Relaxed structures from a DFT study of an N dangling bond (backed by three Ga) near the interface of HfO2 on GaN(0001)

They can include metastable forms and reference structures, such as a clean host or a free molecule. Learned potentials proposed many of the starting structures, and made any amorphous part.

A periodic cell (Ga150H7Hf72N150O146, net moment 1 μB), relaxed in HSE06:
525
Lattice="11.037 11.47 0 -11.92 11.47 0 0.3635 -0.1144 23.3649" pbc="T T T"
N -2.529 2.6 0.094
N 2.565 3.988 0.122
N -6.588 6.384 0.117
N 4.888 6.393 0.13
N 1.83 7.025 0.138
N -1.233 7.873 0.098
N -10.491 10.249 0.112
N 0.99 10.254 0.117
N -5.206 11.894 0.073
N 6.277 11.892 0.09
N -2.967 14.077 0.091
N 5.334 14.848 0.087
N -6.145 14.864 0.074
N 2.126 15.445 0.116
N 1.396 18.496 0.139
N -1.672 19.341 0.099
N 0.546 1.585 0.208
N -0.503 4.723 0.161
N -4.484 8.638 0.206
N 6.995 8.636 0.211
N -7.313 9.341 0.214
N 4.162 9.348 0.219
N 0.127 13.06 0.193
N -0.944 16.194 0.154
N -3.473 5.637 0.276
N -2.153 10.928 0.329
N 9.326 10.922 0.335
N -3.914 17.111 0.275
N 3.223 12.45 0.368
N -8.278 12.444 0.514
Ga 4.37 4.579 0.723
Ga 0.55 8.43 0.702
Ga -2.665 9.079 0.723
Ga -8.69 10.572 0.748
Ga 3.929 16.04 0.721
Ga 0.109 19.892 0.704
Ga -3.106 20.545 0.726
Ga -0.753 2.912 0.841
Ga 1.256 5.268 0.806
Ga -1.648 6.11 0.829
Ga -5.644 10.079 0.84
Ga 5.836 10.078 0.847
Ga 2.793 10.598 0.768
Ga -3.439 12.32 0.78
Ga 8.041 12.313 0.794
Ga -6.524 13.114 0.84
Ga -1.187 14.384 0.825
Ga -4.371 15.262 0.778
Ga 7.102 15.259 0.784
Ga 0.819 16.733 0.797
Ga -2.088 17.577 0.827
Ga -4.851 6.862 0.944
Ga 3.548 7.612 0.892
Ga 4.947 13.097 0.873
Ga -9.701 13.684 0.888
Ga 1.802 13.672 0.901
Ga 3.114 19.073 0.889
Ga -0.34 11.388 0.99
Ga -5.292 18.332 0.951
Ga -0.786 22.852 0.999
N 4.439 4.579 2.721
N 0.509 8.395 2.707
N -2.6 9.137 2.724
N -3.455 12.235 2.748
N 4 16.046 2.721
N 0.069 19.862 2.707
N -3.041 20.605 2.727
N -0.808 3.006 2.803
N -3.907 3.816 2.757
N 1.351 5.322 2.767
N -1.705 6.104 2.783
N -4.817 6.858 2.848
N 3.572 7.623 2.82
N -5.655 9.978 2.794
N 5.823 9.977 2.8
N -8.754 10.663 2.756
N 2.726 10.669 2.762
N 8.025 12.233 2.759
N -6.543 13.016 2.787
N 4.935 13.012 2.806
N -9.664 13.737 2.836
N 1.825 13.729 2.836
N -1.244 14.474 2.794
N -4.348 15.288 2.752
N 0.913 16.789 2.762
N -2.145 17.572 2.781
N 3.134 19.091 2.817
N -0.378 11.416 2.887
N -5.258 18.328 2.853
N -0.82 22.882 2.893
Ga -2.583 2.537 3.416
Ga 2.691 4.064 3.404
Ga -0.398 4.805 3.417
Ga -3.462 5.59 3.429
Ga 4.884 6.338 3.429
Ga 1.792 7.108 3.401
Ga -1.258 7.897 3.382
Ga -4.351 8.668 3.409
Ga 7.128 8.667 3.413
Ga -7.422 9.418 3.4
Ga 4.054 9.42 3.405
Ga -10.5 10.137 3.427
Ga 0.979 10.14 3.425
Ga -2.174 10.914 3.409
Ga 9.305 10.911 3.417
Ga -5.212 11.746 3.42
Ga 6.267 11.744 3.431
Ga 3.165 12.45 3.409
Ga -8.317 12.453 3.391
Ga -3.021 14.007 3.406
Ga -6.127 14.809 3.388
Ga 5.351 14.807 3.395
Ga 2.252 15.531 3.403
Ga -0.837 16.273 3.412
Ga -3.902 17.06 3.429
Ga 4.444 17.805 3.428
Ga 1.353 18.575 3.398
Ga -1.698 19.365 3.383
Ga 0.498 1.748 3.468
Ga 0.061 13.219 3.465
N -8.319 12.46 5.348
N -6.117 14.781 5.345
N 0.495 1.761 5.407
N 2.704 4.067 5.364
N -0.39 4.819 5.38
N -3.468 5.594 5.381
N 4.908 6.355 5.375
N 1.811 7.113 5.365
N -1.264 7.887 5.354
N -4.349 8.649 5.366
N 7.13 8.649 5.37
N -7.433 9.405 5.359
N 4.046 9.405 5.363
N 0.952 10.159 5.38
N -2.156 10.927 5.365
N 9.322 10.926 5.371
N -5.22 11.711 5.364
N 6.26 11.71 5.373
N 3.16 12.46 5.36
N 0.055 13.231 5.404
N -3.022 13.998 5.371
N 8.455 13.998 5.379
N 5.362 14.781 5.351
N 2.263 15.535 5.364
N -0.83 16.288 5.376
N -3.909 17.063 5.38
N 4.467 17.824 5.375
N 1.37 18.582 5.363
N -1.705 19.356 5.355
N 0.511 21.628 5.381
Ga 2.275 2.269 5.977
Ga -0.822 3.043 6.034
Ga 4.473 4.573 5.988
Ga 1.374 5.333 6.008
Ga -1.701 6.107 6.011
Ga -4.802 6.872 6.006
Ga 6.677 6.871 6.005
Ga 3.579 7.629 5.998
Ga 0.492 8.382 6.017
Ga 8.89 9.149 6.023
Ga -2.589 9.151 6.02
Ga -5.672 9.922 5.995
Ga 5.807 9.921 6
Ga -8.756 10.677 5.991
Ga 2.721 10.675 5.996
Ga -0.386 11.436 5.995
Ga 11.093 11.435 5.997
Ga -3.46 12.209 6.009
Ga 8.019 12.208 6.016
Ga -6.551 12.983 5.963
Ga 4.93 12.983 5.97
Ga 1.834 13.739 5.981
Ga -1.262 14.512 6.03
Ga -4.347 15.275 5.992
Ga 7.13 15.276 5.997
Ga 4.032 16.043 5.991
Ga 0.934 16.802 6.007
Ga -2.141 17.576 6.009
Ga 3.139 19.099 5.996
Ga 0.052 19.851 6.016
N 2.278 2.27 7.923
N 4.487 4.572 7.932
N -5.678 9.912 7.945
N -8.763 10.678 7.94
N 2.715 10.677 7.944
N -0.385 11.453 7.948
N 11.093 11.453 7.95
N -6.538 12.966 7.904
N 4.941 12.966 7.911
N 1.837 13.74 7.927
N -4.337 15.27 7.944
N 7.141 15.27 7.95
N 4.045 16.042 7.935
N -0.811 3.047 8.007
N 1.378 5.334 7.976
N -1.705 6.104 7.975
N -4.805 6.875 7.968
N 6.674 6.875 7.967
N 3.577 7.627 7.96
N 0.484 8.383 7.975
N -2.589 9.156 7.978
N 8.891 9.156 7.981
N 5.801 9.912 7.95
N -3.456 12.195 7.963
N 8.024 12.195 7.97
N -1.252 14.517 8.004
N 0.937 16.804 7.975
N -2.146 17.573 7.974
N 3.136 19.097 7.96
N 0.044 19.853 7.975
Ga 2.726 4.049 8.541
Ga -8.303 12.472 8.531
Ga 3.176 12.471 8.535
Ga -6.115 14.745 8.528
Ga 5.363 14.745 8.535
Ga 2.284 15.519 8.544
Ga 0.531 1.75 8.591
Ga -0.387 4.847 8.636
Ga -3.479 5.596 8.584
Ga 4.904 6.356 8.591
Ga 1.817 7.122 8.604
Ga -1.285 7.883 8.643
Ga -4.355 8.663 8.63
Ga 7.124 8.662 8.631
Ga -7.436 9.411 8.591
Ga 4.042 9.409 8.593
Ga 0.939 10.183 8.562
Ga -2.128 10.929 8.634
Ga 9.352 10.928 8.637
Ga -5.232 11.687 8.578
Ga 6.247 11.687 8.584
Ga 0.089 13.22 8.59
Ga -3.031 13.975 8.579
Ga 8.448 13.976 8.583
Ga -0.828 16.317 8.635
Ga -3.919 17.065 8.581
Ga 4.462 17.826 8.592
Ga 1.376 18.592 8.605
Ga -1.725 19.352 8.643
Ga 0.499 21.653 8.561
N 2.761 4.038 10.479
N -3.501 5.588 10.534
N -7.45 9.417 10.547
N 4.028 9.416 10.549
N 0.934 10.195 10.498
N -5.223 11.67 10.524
N 6.257 11.671 10.53
N -8.281 12.48 10.456
N 3.2 12.478 10.459
N -6.106 14.725 10.453
N 5.372 14.724 10.461
N 2.319 15.507 10.481
N -3.942 17.057 10.532
N 0.493 21.668 10.497
N 0.564 1.764 10.565
N -0.376 4.855 10.648
N 4.878 6.355 10.557
N 1.797 7.117 10.587
N -1.291 7.881 10.601
N -4.366 8.676 10.584
N 7.114 8.676 10.584
N -2.102 10.936 10.598
N 9.378 10.936 10.601
N 0.123 13.233 10.563
N -3.03 13.953 10.55
N 8.449 13.954 10.555
N -0.818 16.325 10.647
N 4.435 17.825 10.559
N 1.355 18.588 10.588
N -1.732 19.351 10.601
Ga -4.373 15.254 11.05
Ga 2.366 2.269 11.122
Ga -0.806 3.026 11.07
Ga 4.524 4.528 11.11
Ga 1.465 5.28 11.129
Ga -4.814 6.893 11.143
Ga 6.666 6.892 11.141
Ga 0.468 8.447 11.121
Ga -8.773 10.72 11.079
Ga 2.706 10.718 11.08
Ga -6.527 12.962 11.149
Ga 1.926 13.737 11.122
Ga -1.248 14.496 11.066
Ga 7.105 15.255 11.053
Ga 4.081 15.998 11.117
Ga 1.024 16.75 11.132
Ga 0.027 19.92 11.119
Ga 3.564 7.655 11.189
Ga -0.342 11.449 11.248
Ga -3.481 12.138 11.161
Ga 7.999 12.138 11.163
Ga 4.952 12.96 11.16
Ga 3.122 19.127 11.188
Ga -1.776 6.121 11.294
Ga -2.602 9.16 11.333
Ga 8.878 9.159 11.335
Ga -5.709 9.94 11.265
Ga 5.77 9.938 11.264
Ga 11.138 11.451 11.252
Ga -2.218 17.591 11.295
O -0.883 2.785 12.921
O 2.052 5.27 12.944
H -2.625 9.251 12.889
H 8.853 9.25 12.89
O -8.978 11.033 12.861
O 2.505 11.025 12.864
O -6.56 12.749 12.949
O -1.325 14.253 12.915
O -4.406 15.148 12.92
O 7.073 15.151 12.924
O -7.124 15.693 12.936
O 4.351 15.693 12.943
O 1.613 16.743 12.946
O 2.493 2.402 13.018
O -5.072 6.888 12.986
O 6.409 6.89 12.984
O 0.639 8.617 12.995
O 4.923 12.741 12.961
O 2.058 13.86 13.016
O 0.196 20.101 12.992
O 0.334 0.087 13.125
O -2.2 6.237 13.071
O 3.395 7.861 13.075
O -5.832 9.92 13.126
O 5.646 9.916 13.125
O -0.105 11.55 13.119
O -3.616 12.078 13.085
O 7.867 12.078 13.086
O -2.65 17.711 13.07
O 2.953 19.334 13.073
Hf 1.542 7.043 13.902
Hf -3.106 13.936 13.895
Hf 8.371 13.938 13.899
Hf 1.097 18.522 13.895
Hf 0.695 1.934 13.988
Hf 0.254 13.401 13.98
Hf -5.05 5.096 14.088
Hf -5.491 16.563 14.084
Hf -6.337 8.038 14.181
Hf 5.147 8.037 14.178
Hf -7.996 12.296 14.16
Hf 3.475 12.296 14.167
Hf 3.336 4.337 14.323
Hf -10.247 10.206 14.336
Hf 1.232 10.201 14.331
Hf 2.895 15.815 14.335
O 4.7 6.029 14.607
Hf -4.59 11.082 14.62
Hf 6.88 11.087 14.615
O 4.261 17.502 14.614
O -0.027 5.988 14.704
O -0.476 17.464 14.692
Hf -2.04 6.181 15.007
O -4.66 9.005 14.98
O 6.816 9.012 14.984
O -2.922 15.563 15.044
Hf -2.487 17.656 15.006
O -2.485 4.09 15.055
O -10.036 12.28 15.148
O 1.432 12.277 15.147
O 1.479 3.414 15.21
O -8.389 10.459 15.162
O 3.08 10.46 15.171
O 1.042 14.887 15.192
O -1.017 1.84 15.371
O 2.424 5.895 15.441
O -1.452 13.299 15.357
O -7.946 14.005 15.438
O 1.977 17.39 15.427
O 1.464 8.28 15.48
O -6.344 11.862 15.537
O 5.126 11.852 15.547
O -4.162 13.173 15.505
O 7.296 13.169 15.493
O 3.531 14 15.452
O 1.007 19.761 15.477
O -4.038 6.281 15.555
O -4.484 17.758 15.554
O -0.144 10.156 15.797
O -5.885 15.554 15.775
O 5.583 15.556 15.781
O -0.589 21.642 15.803
O -2.925 10.731 15.862
O 8.542 10.742 15.876
O -7.192 8.382 16.105
O 4.295 8.383 16.106
O -1.783 7.94 16.22
O -2.232 19.415 16.226
Hf 0.704 4.951 16.348
Hf 0.259 16.423 16.329
Hf -3.627 8.87 16.656
Hf 7.84 8.871 16.665
Hf -1.187 11.65 16.674
Hf 10.278 11.654 16.682
Hf -5.896 13.69 16.708
Hf 5.577 13.689 16.696
Hf -2.091 3.145 16.904
O -1.492 5.266 16.861
Hf -7.275 10.395 16.85
Hf 4.192 10.388 16.86
Hf -2.538 14.605 16.89
O -1.938 16.733 16.858
Hf 2.991 7.133 17.002
Hf -9.368 13.671 17.033
Hf 2.09 13.688 17.044
Hf 2.546 18.599 17.01
O -5.235 10.17 17.131
Hf 0.003 8.58 17.168
O 6.232 10.163 17.151
Hf -0.443 20.059 17.172
O 4.654 5.849 17.308
O 4.221 17.339 17.32
O 2.409 4.313 17.411
Hf -4.791 5.453 17.413
O 1.999 15.819 17.353
Hf -5.234 16.925 17.409
O 0.849 1.238 17.546
O 0.749 6.605 17.507
O 0.288 18.067 17.506
O 0.413 12.675 17.553
O -4.368 14.915 17.574
O 7.111 14.91 17.569
O -0.536 15.072 17.604
O -0.107 3.646 17.676
O -8.364 11.978 17.703
O 3.113 11.99 17.712
O -4.541 7.49 17.882
O 6.92 7.498 17.889
O 2.07 8.903 17.862
O 1.608 20.361 17.871
O -2.106 12.906 18.029
O 9.384 12.917 18.049
O -7.478 14.303 18.079
O 3.987 14.294 18.103
O -0.843 10.19 18.186
O -1.282 21.679 18.192
O -5.828 12.376 18.351
O 5.68 12.39 18.35
O -3.279 9.574 18.666
O 8.202 9.576 18.677
Hf 3.841 4.733 18.803
O -3.063 5.771 18.839
O -7.053 9.808 18.83
Hf 3.394 16.202 18.798
O -3.507 17.267 18.825
Hf -1.097 5.588 18.881
O 4.419 9.852 18.856
Hf -1.542 17.096 18.86
O 3.094 6.729 19.067
O -1.057 7.623 19.122
O 2.629 18.185 19.078
O -1.479 19.121 19.12
Hf 0.071 2.252 19.213
Hf -5.109 10.559 19.161
Hf 6.382 10.566 19.173
Hf -0.387 13.733 19.193
O -6.039 16.312 19.238
O 5.432 16.306 19.242
O 1.685 14.22 19.327
O 2.233 2.601 19.378
Hf -7.63 12.623 19.642
Hf 3.905 12.618 19.617
O -1.837 15.195 19.641
O -1.406 3.689 19.681
Hf -3.56 7.584 19.701
Hf -8.635 8.945 19.719
Hf 2.858 8.919 19.718
Hf -4.014 19.06 19.714
Hf -1.832 10.476 19.945
Hf 9.657 10.477 19.958
O -0.077 0.571 20.339
O -9.135 10.76 20.322
O -0.517 12.032 20.307
O -5.035 8.902 20.426
O 6.433 8.907 20.436
O 2.336 10.693 20.379
O -3.566 11.627 20.421
O 7.923 11.633 20.438
O 1.425 5.079 20.695
O -6.215 11.516 20.729
O 5.281 11.531 20.742
O -6.38 13.97 20.685
O 5.115 13.972 20.697
O 1.347 7.871 20.839
O 0.918 16.593 20.786
O 0.916 19.37 20.85
O 3.94 4.704 20.966
O -2.438 8.739 20.989
O 3.467 16.174 20.951
O -2.877 20.21 20.996
O -1.379 5.879 21.083
O -7.481 7.945 21.13
O 3.995 7.918 21.14
Hf -5.75 15.869 21.147
O -1.854 17.368 21.07
O -4.585 6.456 21.177
O -0.318 9.863 21.243
Hf 5.726 15.874 21.152
O -5.033 17.926 21.184
O -0.748 21.335 21.242
O 0.244 2.862 21.302
Hf -0.641 7.83 21.294
O 2.511 12.948 21.321
O -0.245 14.315 21.292
O -3.982 14.863 21.272
O 7.494 14.877 21.291
Hf -1.076 19.303 21.297
Hf 2.196 3.321 21.447
Hf 2.639 6.43 21.425
Hf 1.699 14.816 21.434
Hf 2.206 17.915 21.424
Hf -4.842 12.79 21.476
Hf 6.66 12.808 21.502
O -8.934 12.92 21.483
Hf -10.457 11.427 21.64
Hf 0.998 11.412 21.617
Hf -1.463 3.908 21.698
Hf -1.921 15.392 21.674
Hf -5.695 8.02 22.056
Hf 5.778 8.018 22.071
H -3.21 5.754 22.65
H -1.679 10.809 22.686
H 9.802 10.811 22.692
H 3.532 12.441 22.716
H -3.653 17.234 22.65
